Relaxed structures from a DFT study of Ni on C's site in SiC (P63mc)

They can include metastable forms and reference structures, such as a clean host or a free molecule. Learned potentials proposed many of the starting structures, and made any amorphous part.

A periodic cell (C91NiSi92, charge +2), relaxed in r2SCAN:
184
Lattice="1.5389 7.9964 10.0772 10.7724 7.9964 0 -9.2335 10.6619 0" pbc="T T T"
Si 1.539 7.996 0
Si 0.003 10.66 -0.001
Si 3.079 10.66 0
Ni -8.156 11.283 1.444
C 1.556 2.671 1.878
C -0.001 5.332 1.887
C 3.085 5.328 1.885
C -4.617 7.997 1.886
C -1.538 7.997 1.886
C 1.544 7.995 1.888
C 4.628 7.997 1.886
C 7.721 8.016 1.87
C -6.141 10.672 1.88
C -3.076 10.669 1.886
C 0 10.66 1.886
C 3.078 10.657 1.887
C 6.152 10.659 1.885
C 9.2 10.691 1.887
C -4.603 13.335 1.886
C -1.526 13.334 1.885
C 1.541 13.32 1.887
C 4.62 13.313 1.885
C 7.686 13.336 1.883
C 3.088 15.948 1.889
C -3.065 16 1.882
C 0.033 16.005 1.873
Si -1.554 4.477 2.523
Si 1.541 4.466 2.523
Si -3.076 7.111 2.517
Si 0.002 7.114 2.515
Si 3.083 7.109 2.518
Si 6.155 7.106 2.521
Si -4.594 9.763 2.526
Si -1.536 9.772 2.518
Si 1.539 9.772 2.517
Si 4.614 9.774 2.52
Si 7.68 9.791 2.528
Si -3.065 12.445 2.521
Si 0.005 12.433 2.519
Si 3.08 12.43 2.521
Si 6.156 12.435 2.518
Si -4.606 15.111 2.52
Si -1.54 15.103 2.522
Si 1.551 15.079 2.531
Si 4.64 15.072 2.525
Si -0.085 17.719 2.549
Si 10.71 9.954 2.622
Si -6.112 12.464 2.555
Si 3.204 17.625 2.623
C 1.542 4.445 4.409
C 0 7.109 4.408
C 3.083 7.108 4.411
C -4.613 9.774 4.412
C -1.539 9.774 4.41
C 1.538 9.773 4.411
C 4.617 9.772 4.414
C 7.693 9.777 4.415
C -6.155 12.44 4.427
C -3.074 12.442 4.413
C 0.002 12.438 4.411
C 3.079 12.435 4.415
C 6.156 12.436 4.412
C 9.229 12.445 4.413
C -4.61 15.105 4.411
C -1.529 15.11 4.41
C 1.546 15.098 4.418
C 4.621 15.098 4.416
C 7.693 15.106 4.409
C -3.069 17.773 4.41
C 0.019 17.779 4.398
C 3.091 17.749 4.454
C 1.526 20.457 4.452
Si -0.003 5.334 5.03
Si -1.542 7.996 5.027
Si 1.539 7.996 5.024
Si 4.619 7.998 5.033
Si -3.072 10.665 5.038
Si -0.001 10.662 5.029
Si 3.076 10.659 5.034
Si 6.15 10.665 5.038
Si -4.606 13.331 5.045
Si -1.533 13.327 5.037
Si 1.541 13.318 5.04
Si 4.619 13.32 5.039
Si 7.688 13.332 5.037
Si -6.148 15.994 5.03
Si -3.072 15.994 5.035
Si 0.012 15.981 5.041
Si 6.159 15.991 5.04
Si -1.542 18.671 5.039
Si 1.551 18.664 5.045
Si 9.21 10.68 5.064
Si 3.085 15.964 5.067
Si 4.636 18.661 5.058
Si 3.089 21.338 5.055
C 1.536 7.994 6.92
C -3.078 10.661 6.925
C -0.001 10.668 6.917
C 3.078 10.661 6.929
C 6.157 10.662 6.924
C -4.615 13.327 6.928
C -1.537 13.33 6.923
C 1.542 13.327 6.926
C 4.618 13.326 6.925
C 7.692 13.327 6.923
C 10.766 13.323 6.914
C -6.151 15.989 6.917
C -3.073 15.992 6.921
C 0.005 15.997 6.922
C 3.08 15.985 6.94
C 6.155 15.992 6.925
C 9.226 15.99 6.913
C -4.613 18.656 6.927
C -1.53 18.655 6.921
C 1.542 18.659 6.922
C 4.619 18.657 6.934
C -0.005 21.328 6.937
C 3.079 21.325 6.932
Si -0.019 8.892 7.515
Si 3.08 8.884 7.526
Si 1.535 11.553 7.549
Si 9.228 14.215 7.546
Si -7.697 16.863 7.516
Si -4.612 16.875 7.547
Si -3.069 19.549 7.548
Si -1.542 11.553 7.553
Si 4.623 11.553 7.55
Si 7.691 11.554 7.562
Si -3.076 14.215 7.556
Si 0.001 14.215 7.555
Si 3.081 14.209 7.565
Si 6.156 14.216 7.557
Si -1.537 16.879 7.556
Si 1.543 16.881 7.562
Si 4.621 16.878 7.565
Si 7.69 16.882 7.553
Si 0.003 19.549 7.56
Si 3.081 19.547 7.562
Si 6.16 19.546 7.56
Si 1.538 22.212 7.558
Si 4.621 22.21 7.558
C 3.097 8.894 9.445
C -1.537 11.551 9.449
C 1.532 11.554 9.447
C 4.628 11.557 9.445
C -3.078 14.214 9.449
C 0 14.217 9.449
C 9.234 14.216 9.445
C -4.615 16.873 9.445
C 7.691 16.882 9.449
C 10.739 16.891 9.418
C -3.063 19.55 9.443
C 3.07 24.844 9.418
C 3.079 14.213 9.456
C 6.158 14.218 9.451
C -1.538 16.881 9.45
C 1.539 16.881 9.453
C 4.616 16.879 9.456
C 0.004 19.546 9.451
C 3.08 19.546 9.452
C 6.157 19.544 9.452
C -1.538 22.213 9.454
C 1.54 22.209 9.451
C 4.62 22.213 9.452
Si 1.48 7.962 9.848
Si 3.081 10.71 10.038
Si -4.571 18.635 10.039
Si -0.002 10.67 10.069
Si -1.539 13.33 10.072
Si 1.536 13.336 10.075
Si 4.621 13.334 10.073
Si 7.693 13.327 10.069
Si -3.071 15.985 10.073
Si 0.001 15.993 10.076
Si 6.154 15.994 10.073
Si 9.219 15.99 10.053
Si -1.528 18.656 10.074
Si 7.695 18.659 10.073
Si -3.072 21.325 10.074
Si 0.002 21.321 10.073
Si 3.082 21.321 10.076
Si 6.159 21.319 10.074
Si 1.529 23.978 10.055
Si 4.624 23.984 10.071

A periodic cell (C91NiSi92, charge -1, atomic moments summing to 0.5 μB), relaxed in r2SCAN:
184
Lattice="1.5389 7.9964 10.0772 10.7724 7.9964 0 -9.2335 10.6619 0" pbc="T T T"
Si -4.621 8.001 -0.001
Si 7.71 7.998 0.005
Si 0.001 16.02 0.006
Si 3.071 16.018 -0.001
Ni 1.453 18.434 1.768
C 1.554 2.661 1.873
C -0.006 5.316 1.881
C 3.07 5.328 1.882
C -4.615 7.992 1.887
C -1.543 7.989 1.881
C 1.522 7.992 1.879
C 4.577 7.995 1.879
C 7.603 7.991 1.899
C 9.221 10.644 1.873
C -6.082 10.666 1.891
C -3.054 10.654 1.882
C 0.005 10.662 1.879
C 3.073 10.666 1.878
C 6.151 10.658 1.884
C -4.614 13.326 1.884
C -1.552 13.309 1.881
C 1.535 13.338 1.884
C 4.618 13.324 1.882
C 7.691 13.32 1.884
C -3.095 15.985 1.886
C -0.036 15.952 1.897
C 3.079 15.982 1.888
Si -1.544 4.421 2.51
Si 1.536 4.428 2.509
Si -3.081 7.099 2.512
Si -0.01 7.096 2.508
Si 3.056 7.104 2.507
Si 6.104 7.102 2.515
Si 10.783 9.735 2.487
Si -4.582 9.77 2.519
Si -1.528 9.768 2.511
Si 1.537 9.772 2.505
Si 4.608 9.773 2.507
Si 7.686 9.755 2.521
Si -6.148 12.431 2.517
Si -3.08 12.427 2.514
Si -0.002 12.442 2.508
Si 3.072 12.446 2.506
Si 6.152 12.431 2.513
Si -4.626 15.098 2.513
Si -1.562 15.079 2.519
Si 1.527 15.124 2.53
Si 4.618 15.097 2.518
Si 3.204 17.756 2.603
Si -0.202 17.69 2.699
C 1.533 4.432 4.404
C -0.01 7.097 4.398
C 3.065 7.101 4.398
C -4.607 9.767 4.415
C -1.537 9.768 4.403
C 1.536 9.773 4.394
C 4.61 9.77 4.399
C 7.687 9.758 4.419
C -6.155 12.43 4.416
C -3.084 12.429 4.411
C -0.005 12.442 4.401
C 3.073 12.447 4.396
C 6.15 12.432 4.409
C 9.225 12.424 4.403
C -4.623 15.098 4.407
C -1.557 15.085 4.416
C 1.529 15.113 4.426
C 4.616 15.096 4.412
C 7.685 15.094 4.403
C -3.102 17.759 4.409
C 1.538 20.427 4.403
C 3.124 17.744 4.48
C -0.088 17.721 4.551
Si -0.009 5.319 5.022
Si -1.549 7.987 5.018
Si 1.529 7.993 5.012
Si 4.605 7.989 5.018
Si 9.234 10.644 5.03
Si -3.074 10.655 5.035
Si 0 10.666 5.016
Si 3.072 10.671 5.009
Si 6.149 10.654 5.031
Si -4.622 13.323 5.035
Si -1.548 13.317 5.037
Si 1.533 13.331 5.031
Si 4.613 13.324 5.032
Si 7.691 13.318 5.031
Si -6.162 15.985 5.024
Si -3.088 15.986 5.038
Si 6.152 15.988 5.035
Si 1.523 18.63 4.996
Si 3.071 21.31 5.032
Si -0.03 15.96 5.086
Si 3.083 15.98 5.06
Si -1.585 18.65 5.087
Si 4.634 18.654 5.065
C 1.537 8.003 6.894
C -3.076 10.66 6.923
C -0.002 10.674 6.893
C 3.076 10.682 6.883
C 6.149 10.662 6.92
C -4.616 13.328 6.925
C -1.541 13.323 6.926
C 1.536 13.325 6.922
C 4.613 13.328 6.92
C 7.689 13.324 6.921
C 10.763 13.325 6.906
C -6.154 15.992 6.909
C -3.081 15.992 6.928
C 3.075 15.983 6.943
C 6.153 15.992 6.924
C 9.22 15.984 6.896
C -4.609 18.652 6.892
C 1.538 18.654 6.914
C 4.628 18.664 6.945
C -0.003 21.321 6.922
C 3.078 21.324 6.923
C -0.006 15.973 6.96
C -1.558 18.666 6.96
Si -0.024 8.897 7.499
Si 3.105 8.908 7.481
Si 1.537 11.548 7.541
Si 4.613 11.554 7.547
Si 9.231 14.216 7.548
Si -7.699 16.875 7.523
Si -4.622 16.886 7.549
Si -1.539 11.549 7.553
Si 7.692 11.546 7.552
Si -3.078 14.215 7.557
Si -0.002 14.204 7.57
Si 3.073 14.21 7.56
Si 6.152 14.216 7.553
Si -1.544 16.88 7.567
Si 1.535 16.882 7.558
Si 4.614 16.881 7.558
Si 7.694 16.879 7.554
Si 0.002 19.543 7.553
Si 3.074 19.546 7.552
Si -3.088 19.552 7.567
Si 6.162 19.55 7.564
Si 1.537 22.213 7.553
Si 4.616 22.214 7.555
C 3.162 8.945 9.323
C 1.54 11.544 9.44
C -1.542 11.554 9.446
C 4.624 11.563 9.441
C 6.154 14.22 9.447
C 9.232 14.222 9.447
C -4.618 16.891 9.447
C 4.612 16.883 9.449
C 7.696 16.879 9.449
C 10.733 16.916 9.357
C 0.005 19.55 9.447
C 3.078 19.554 9.448
C -1.537 22.217 9.447
C 1.538 22.227 9.449
C 4.618 22.224 9.45
C 3.079 24.877 9.406
C -3.079 14.221 9.45
C -0.002 14.207 9.459
C 3.074 14.213 9.452
C -1.541 16.881 9.457
C 1.536 16.884 9.451
C -3.073 19.551 9.457
C 6.159 19.551 9.454
Si 1.595 8.1 9.835
Si -0.003 10.653 10.062
Si 3.09 10.665 10.057
Si -1.543 13.323 10.075
Si 1.538 13.316 10.073
Si 4.617 13.33 10.072
Si 7.694 13.332 10.074
Si -0.002 15.989 10.073
Si 3.073 15.992 10.071
Si 6.152 15.996 10.072
Si -4.618 18.669 10.073
Si -1.533 18.661 10.073
Si 1.541 18.663 10.071
Si 4.615 18.663 10.069
Si 7.697 18.656 10.074
Si -3.077 21.328 10.073
Si 0.001 21.328 10.071
Si 3.076 21.337 10.072
Si 6.154 21.329 10.073

A periodic cell (C91NiSi92, charge +1, atomic moments summing to 0.5 μB), relaxed in r2SCAN:
184
Lattice="1.5389 7.9964 10.0772 10.7724 7.9964 0 -9.2335 10.6619 0" pbc="T T T"
Si 6.161 10.659 -0.001
Si -4.624 13.324 0.005
Si -1.547 13.321 0.001
Si 1.54 13.324 0
Si 4.625 13.321 0.001
Ni 1.541 18.839 1.737
C 1.559 2.702 1.896
C 0 5.341 1.888
C 3.09 5.347 1.883
C -4.621 8 1.886
C -1.541 8.002 1.884
C 1.54 8.002 1.882
C 4.618 8.003 1.883
C 7.685 8.007 1.876
C -6.148 10.672 1.883
C -3.078 10.664 1.886
C 0.001 10.664 1.885
C 3.082 10.664 1.886
C 6.163 10.663 1.889
C 9.221 10.69 1.894
C -4.62 13.327 1.892
C -1.545 13.32 1.888
C 1.539 13.325 1.887
C 4.621 13.322 1.887
C 7.685 13.341 1.883
C -3.077 15.994 1.885
C -0.005 15.967 1.878
C 3.079 15.972 1.879
Si -1.555 4.482 2.522
Si 1.556 4.485 2.521
Si -3.079 7.117 2.516
Si 0 7.121 2.511
Si 3.08 7.12 2.511
Si 6.142 7.106 2.517
Si -4.602 9.771 2.523
Si -1.537 9.777 2.514
Si 1.541 9.778 2.511
Si 4.62 9.778 2.515
Si 7.695 9.78 2.534
Si -6.152 12.448 2.537
Si -3.081 12.436 2.521
Si -0.001 12.438 2.516
Si 3.079 12.438 2.515
Si 6.157 12.439 2.52
Si -4.614 15.105 2.516
Si -1.552 15.087 2.519
Si 1.539 15.093 2.524
Si 4.628 15.09 2.521
Si -0.09 17.702 2.558
Si 3.167 17.708 2.569
Si 10.781 10.036 2.71
C 1.546 4.457 4.412
C -0.004 7.113 4.404
C 3.083 7.114 4.404
C -4.616 9.778 4.414
C -1.54 9.777 4.407
C 1.54 9.776 4.405
C 4.62 9.778 4.409
C 7.699 9.779 4.425
C -6.161 12.445 4.427
C -3.078 12.44 4.414
C 0 12.442 4.409
C 3.076 12.441 4.409
C 6.153 12.442 4.414
C 9.221 12.451 4.411
C -4.61 15.105 4.406
C -1.537 15.104 4.412
C 1.538 15.105 4.415
C 4.614 15.105 4.413
C 7.688 15.11 4.409
C -3.076 17.772 4.407
C -0.007 17.768 4.432
C 3.087 17.768 4.436
C 1.539 20.505 4.53
Si -0.007 5.337 5.022
Si -1.545 8 5.024
Si 1.539 7.998 5.017
Si 4.62 8.001 5.025
Si -3.075 10.665 5.038
Si 0 10.666 5.024
Si 3.077 10.666 5.025
Si 6.151 10.668 5.042
Si -4.611 13.331 5.04
Si -1.537 13.325 5.039
Si 1.538 13.325 5.038
Si 4.612 13.327 5.039
Si 7.683 13.338 5.04
Si -6.14 15.999 5.022
Si -3.075 15.994 5.036
Si 6.152 15.996 5.039
Si -1.549 18.666 5.049
Si 1.539 18.674 5.037
Si 9.206 10.694 5.088
Si 0.001 15.982 5.05
Si 3.075 15.982 5.052
Si 4.628 18.666 5.053
Si 3.103 21.358 5.09
C 1.538 7.986 6.914
C -3.075 10.662 6.926
C 0.001 10.667 6.911
C 3.077 10.667 6.914
C 6.152 10.664 6.93
C -4.61 13.326 6.928
C -1.536 13.327 6.927
C 1.538 13.325 6.926
C 4.614 13.327 6.928
C 7.689 13.33 6.928
C 10.758 13.316 6.899
C -6.136 15.982 6.9
C -3.074 15.993 6.924
C 0.001 15.992 6.931
C 3.075 15.991 6.931
C 6.152 15.995 6.925
C 9.224 15.99 6.91
C -4.609 18.657 6.913
C -1.541 18.66 6.932
C 1.539 18.664 6.926
C 4.62 18.66 6.933
C -0.016 21.331 6.956
C 3.09 21.333 6.957
Si -0.019 8.892 7.504
Si 3.093 8.892 7.508
Si 9.23 14.215 7.544
Si -7.693 16.832 7.479
Si -4.612 16.881 7.546
Si -1.537 11.55 7.556
Si 1.539 11.55 7.551
Si 4.614 11.552 7.559
Si 7.682 11.557 7.573
Si -3.073 14.216 7.557
Si 0.002 14.214 7.56
Si 3.076 14.214 7.559
Si 6.151 14.219 7.557
Si -1.538 16.882 7.559
Si 1.538 16.884 7.559
Si 4.614 16.881 7.559
Si 7.69 16.882 7.553
Si -0.003 19.547 7.564
Si 3.081 19.547 7.566
Si 6.161 19.546 7.561
Si -3.078 19.55 7.559
Si 1.534 22.21 7.564
Si 4.632 22.211 7.566
C 3.077 24.778 9.35
C 3.091 8.883 9.417
C 9.234 14.21 9.444
C -4.619 16.877 9.444
C 7.694 16.878 9.448
C 10.75 16.882 9.406
C -1.531 11.545 9.455
C 1.538 11.548 9.45
C 4.608 11.544 9.457
C -3.075 14.215 9.451
C 0.001 14.215 9.453
C 3.076 14.215 9.452
C 6.154 14.216 9.451
C -1.541 16.88 9.451
C 1.538 16.883 9.451
C 4.617 16.882 9.451
C -3.082 19.545 9.453
C -0.004 19.543 9.455
C 3.079 19.545 9.456
C 6.162 19.544 9.454
C -1.549 22.212 9.462
C 1.531 22.2 9.455
C 4.628 22.202 9.456
Si 1.528 7.901 9.729
Si 0.011 10.66 10.072
Si 3.066 10.662 10.074
Si -1.537 13.328 10.074
Si 1.538 13.331 10.075
Si 4.615 13.329 10.073
Si 7.69 13.326 10.074
Si -3.075 15.99 10.074
Si 0 15.995 10.073
Si 3.077 15.995 10.072
Si 6.153 15.993 10.072
Si 9.225 15.984 10.061
Si -4.613 18.649 10.067
Si -1.54 18.656 10.075
Si 1.539 18.658 10.076
Si 4.62 18.657 10.076
Si 1.53 23.969 10.06
Si 4.626 23.972 10.062

A periodic cell (C47NiSi48), relaxed in r2SCAN:
96
Lattice="0 0 10.0772 9.2335 5.3309 0 0 10.6619 0" pbc="T T T"
Si 1.527 2.657 0.013
Si 4.611 2.663 0.006
Si 3.063 5.331 0.001
Si 4.611 7.99 0.003
Si 6.146 10.648 0.001
Si 3.064 10.655 0.012
Si 9.224 10.661 0.003
Ni 0.001 0.01 1.891
C 1.602 2.743 1.894
C 4.622 2.668 1.893
C 0.006 5.343 1.891
C 6.056 5.342 1.861
C 3.062 5.366 1.884
C 1.536 8.034 1.894
C 4.631 7.996 1.891
C 7.724 7.975 1.894
C 6.173 10.63 1.884
C 3.172 10.679 1.894
C 7.654 13.233 1.861
Si 7.498 14.988 2.436
Si 3.092 1.786 2.533
Si 4.569 4.446 2.517
Si 1.552 4.492 2.525
Si 3.09 7.123 2.52
Si 6.168 7.099 2.519
Si 4.663 9.761 2.525
Si 7.713 9.776 2.521
Si 6.134 12.396 2.516
Si 9.232 12.454 2.519
Si 1.734 9.787 2.647
Si 0.112 1.949 2.653
C 3.079 1.779 4.429
C 4.613 4.442 4.406
C 7.697 4.444 4.352
C 1.549 4.457 4.419
C 0.011 7.117 4.412
C 3.094 7.108 4.411
C 6.169 7.114 4.411
C 4.633 9.776 4.42
C 7.701 9.788 4.412
C 6.152 12.436 4.405
C 0.017 1.842 4.504
C 1.599 9.759 4.499
Si 0.018 0.012 4.986
Si 4.622 2.669 5.04
Si 0.008 5.339 5.04
Si 3.086 5.337 5.044
Si 6.158 5.331 5.01
Si 4.627 8 5.04
Si 6.163 10.667 5.044
Si 7.695 13.329 5.01
Si 1.564 2.694 5.085
Si 1.563 7.98 5.055
Si 7.691 8.027 5.059
Si 3.112 10.671 5.082
C 4.616 2.665 6.928
C 0 5.329 6.927
C 3.074 5.326 6.93
C 6.142 5.323 6.893
C 9.22 5.323 6.898
C 1.55 7.978 6.925
C 4.616 7.997 6.927
C 7.684 8.014 6.928
C 6.15 10.66 6.93
C 7.681 13.318 6.893
C 1.547 2.669 6.961
C 3.084 10.667 6.959
Si 6.156 3.553 7.543
Si 4.61 6.219 7.548
Si 7.668 6.228 7.5
Si 7.691 11.544 7.548
Si 9.228 14.186 7.498
Si 1.528 0.881 7.56
Si 3.085 3.554 7.576
Si 1.537 6.214 7.569
Si 3.077 8.882 7.565
Si 6.149 8.885 7.57
Si 9.231 8.885 7.566
Si 4.62 11.556 7.575
C 6.149 3.55 9.442
C 4.592 6.218 9.438
C 7.622 6.239 9.37
C 7.68 11.529 9.438
C 9.215 14.139 9.367
C 1.498 0.865 9.477
C 3.072 3.548 9.466
C 1.529 6.219 9.461
C 3.073 8.883 9.459
C 6.151 8.876 9.461
C 9.229 8.882 9.46
C 4.608 11.548 9.465
Si 9.102 15.913 9.882
Si 6.124 5.331 10.054
Si 1.528 8.004 10.075
Si 7.696 7.983 10.076
Si 7.679 13.299 10.054

A periodic cell (C47NiSi48), relaxed in r2SCAN:
96
Lattice="0 0 10.0772 9.2335 5.3309 0 0 10.6619 0" pbc="T T T"
Si 1.521 8.01 0.005
Si 7.698 7.974 0.005
Si 8.873 5.122 0.306
Ni 1.229 11.37 1.333
C 1.593 2.728 1.88
C 4.624 2.669 1.89
C 3.054 5.343 1.888
C 6.045 5.347 1.875
C 1.521 7.989 1.899
C 4.602 7.995 1.89
C 7.679 7.984 1.897
C 6.151 10.633 1.888
C 3.159 10.678 1.88
C 9.225 10.651 1.89
C 7.653 13.222 1.875
Si 7.593 4.383 2.3
Si 4.575 4.444 2.527
Si 1.535 4.466 2.523
Si 3.074 7.103 2.529
Si 6.132 7.098 2.522
Si 4.634 9.758 2.523
Si 7.69 9.771 2.53
Si 6.136 12.401 2.526
Si 9.212 12.423 2.522
Si 3.122 1.803 2.559
Si 0.013 1.911 2.593
Si 1.662 9.716 2.594
C 7.724 4.459 4.298
C 3.077 1.777 4.434
C 1.54 4.446 4.416
C 4.611 4.439 4.416
C 0 7.103 4.413
C 3.075 7.109 4.422
C 6.151 7.11 4.412
C 9.231 7.127 4.446
C 1.555 9.761 4.447
C 4.619 9.772 4.416
C 7.694 9.77 4.422
C 6.15 12.435 4.415
Si -0.001 -0.001 5.021
Si 0 5.329 5.044
Si 3.078 5.332 5.045
Si 6.17 5.327 5.002
Si 4.615 7.997 5.044
Si 6.156 10.66 5.044
Si 7.699 13.341 5.002
Si 1.544 2.674 5.062
Si 4.621 2.668 5.051
Si 1.536 7.982 5.061
Si 7.681 8 5.061
Si 3.088 10.662 5.062
C 1.535 2.661 6.942
C 4.614 2.663 6.93
C -0.001 5.326 6.926
C 3.071 5.331 6.924
C 6.16 5.324 6.907
C 9.223 5.324 6.921
C 1.528 7.993 6.942
C 4.613 7.998 6.926
C 7.687 7.987 6.942
C 3.072 10.66 6.943
C 6.152 10.655 6.924
C 7.691 13.333 6.907
Si 4.612 6.219 7.544
Si 7.692 11.546 7.543
Si 1.52 0.877 7.6
Si 3.08 3.557 7.56
Si 6.155 3.553 7.551
Si 1.533 6.218 7.568
Si 7.694 6.204 7.575
Si 3.072 8.881 7.562
Si 6.153 8.88 7.568
Si 9.227 8.881 7.562
Si 4.621 11.55 7.56
Si 9.221 14.221 7.574
C 1.647 0.951 9.442
C 3.104 3.59 9.448
C 4.587 6.231 9.434
C 7.69 11.518 9.433
C 4.661 11.554 9.448
C 6.15 3.55 9.45
C 1.527 6.224 9.461
C 7.636 6.208 9.469
C 3.073 8.883 9.455
C 6.154 8.871 9.461
C 9.229 8.881 9.455
C 9.195 14.17 9.469
Si 1.567 2.712 10.026
Si 3.133 10.662 10.026
Si 4.617 2.665 10.076
Si 3.066 5.35 10.076
Si 6.094 5.335 10.07
Si 4.609 7.992 10.075
Si 6.166 10.642 10.076
Si 9.226 10.657 10.075
Si 7.667 13.271 10.07

A periodic cell (C91NiSi92, charge +2), relaxed in r2SCAN:
184
Lattice="1.5389 7.9964 10.0772 10.7724 7.9964 0 -9.2335 10.6619 0" pbc="T T T"
Si -1.537 2.689 0.003
Si 1.536 2.689 0.004
Si -3.08 5.334 0.002
Si -0.001 5.34 0.006
Si 3.078 5.336 0.005
Si 6.149 5.327 0.002
Si -4.609 7.991 0.003
Si -1.537 7.995 0.006
Si 1.537 7.997 0.004
Si 4.61 7.995 0.005
Si 7.676 7.984 0.002
Si -6.136 10.648 0.004
Si -3.072 10.659 0.004
Si 0.003 10.66 0.005
Si 3.075 10.66 0.005
Si 6.154 10.661 0.003
Si -4.616 13.327 0.004
Si -1.541 13.323 0.002
Si 1.539 13.326 0.003
Si 4.619 13.322 0.002
Si -0.022 15.985 0.002
Si 3.099 15.984 0.002
Ni 1.543 18.658 1.428
C 1.552 2.676 1.889
C -0.001 5.335 1.897
C 3.082 5.336 1.895
C -4.617 7.996 1.891
C -1.538 7.994 1.897
C 1.537 7.996 1.897
C 4.61 7.995 1.895
C 7.68 8.004 1.886
C -6.14 10.668 1.89
C -3.071 10.662 1.891
C 0.003 10.659 1.896
C 3.073 10.658 1.895
C 6.15 10.661 1.891
C 9.22 10.67 1.888
C -4.613 13.327 1.891
C -1.538 13.323 1.889
C 1.539 13.325 1.89
C 4.615 13.323 1.889
C 7.688 13.328 1.889
C -3.077 15.992 1.889
C -0.001 15.978 1.887
C 3.079 15.978 1.887
Si -1.547 4.461 2.524
Si 1.543 4.462 2.526
Si -3.078 7.107 2.521
Si 0.001 7.113 2.528
Si 3.072 7.112 2.529
Si 6.138 7.102 2.524
Si -4.596 9.767 2.528
Si -1.535 9.771 2.522
Si 1.537 9.769 2.528
Si 4.612 9.774 2.522
Si 7.682 9.78 2.527
Si -6.145 12.445 2.53
Si -3.075 12.437 2.524
Si 0.001 12.436 2.521
Si 3.077 12.435 2.52
Si 6.152 12.437 2.523
Si -4.615 15.103 2.521
Si -1.552 15.09 2.527
Si 1.54 15.092 2.528
Si 4.63 15.09 2.526
Si 10.772 9.872 2.567
Si -0.084 17.721 2.567
Si 3.165 17.72 2.57
C 1.539 4.442 4.417
C 0.002 7.11 4.436
C 3.073 7.11 4.437
C -4.616 9.774 4.419
C -1.541 9.774 4.416
C 1.538 9.768 4.437
C 4.617 9.774 4.417
C 7.693 9.773 4.418
C -6.155 12.439 4.419
C -3.077 12.438 4.417
C 0.001 12.443 4.414
C 3.076 12.442 4.414
C 6.152 12.437 4.416
C 9.227 12.438 4.413
C -4.612 15.102 4.414
C -1.536 15.103 4.417
C 1.54 15.106 4.418
C 4.616 15.103 4.416
C 7.688 15.102 4.414
C -3.075 17.767 4.413
C -0.004 17.767 4.429
C 3.083 17.768 4.43
C 1.539 20.442 4.429
Si -0.007 5.323 5.029
Si -1.553 7.996 5.027
Si 1.537 7.997 5.05
Si 4.626 7.997 5.028
Si -3.078 10.664 5.043
Si -0.007 10.671 5.027
Si 3.081 10.671 5.028
Si 6.153 10.664 5.042
Si 9.222 10.666 5.049
Si -4.612 13.326 5.042
Si -1.54 13.326 5.041
Si 1.539 13.328 5.042
Si 4.616 13.327 5.041
Si 7.687 13.327 5.04
Si -6.147 15.984 5.029
Si -3.075 15.99 5.041
Si 6.152 15.993 5.043
Si -1.546 18.664 5.05
Si 1.54 18.658 5.044
Si 0.001 15.982 5.052
Si 3.078 15.983 5.052
Si 4.627 18.664 5.053
Si 3.088 21.327 5.051
C -3.078 10.661 6.931
C -0.005 10.684 6.916
C 3.083 10.683 6.917
C 6.156 10.662 6.931
C -4.613 13.324 6.93
C -1.539 13.331 6.929
C 1.539 13.33 6.93
C 4.617 13.331 6.93
C 7.692 13.327 6.928
C 10.757 13.314 6.916
C -6.14 15.979 6.917
C -3.075 15.992 6.928
C 0.001 15.992 6.934
C 3.076 15.992 6.934
C 6.15 15.992 6.93
C 9.212 15.988 6.916
C -4.596 18.653 6.916
C -1.536 18.656 6.933
C 1.54 18.657 6.928
C 4.617 18.658 6.935
C -0.004 21.321 6.932
C 3.079 21.324 6.934
C 1.539 7.998 7.041
Si -0.085 8.935 7.503
Si 3.162 8.934 7.504
Si -7.694 16.786 7.503
Si -1.551 11.563 7.561
Si 1.539 11.563 7.559
Si 4.628 11.564 7.563
Si 7.692 11.551 7.563
Si -3.077 14.215 7.562
Si -0.001 14.216 7.565
Si 3.078 14.217 7.565
Si 6.153 14.218 7.562
Si 9.222 14.211 7.556
Si -4.605 16.876 7.557
Si -1.537 16.879 7.565
Si 1.539 16.88 7.565
Si 4.614 16.881 7.564
Si 7.677 16.884 7.561
Si 0.002 19.544 7.563
Si 3.079 19.544 7.563
Si 6.157 19.545 7.564
Si -3.062 19.55 7.564
Si 1.533 22.198 7.561
Si 4.625 22.197 7.562
Si 1.538 7.998 9.261
C 3.115 8.907 9.432
C 10.735 16.904 9.431
C 3.077 24.836 9.43
C -1.54 11.551 9.455
C 1.539 11.553 9.455
C 4.616 11.553 9.457
C -3.08 14.215 9.455
C 0 14.215 9.459
C 3.078 14.216 9.46
C 6.155 14.217 9.456
C 9.232 14.216 9.451
C -4.615 16.881 9.452
C -1.537 16.88 9.459
C 1.538 16.882 9.459
C 4.614 16.88 9.458
C 7.692 16.879 9.456
C -3.076 19.545 9.458
C 0.003 19.545 9.456
C 3.078 19.548 9.457
C 6.155 19.543 9.457
C -1.54 22.211 9.456
C 1.537 22.213 9.454
C 4.619 22.213 9.454
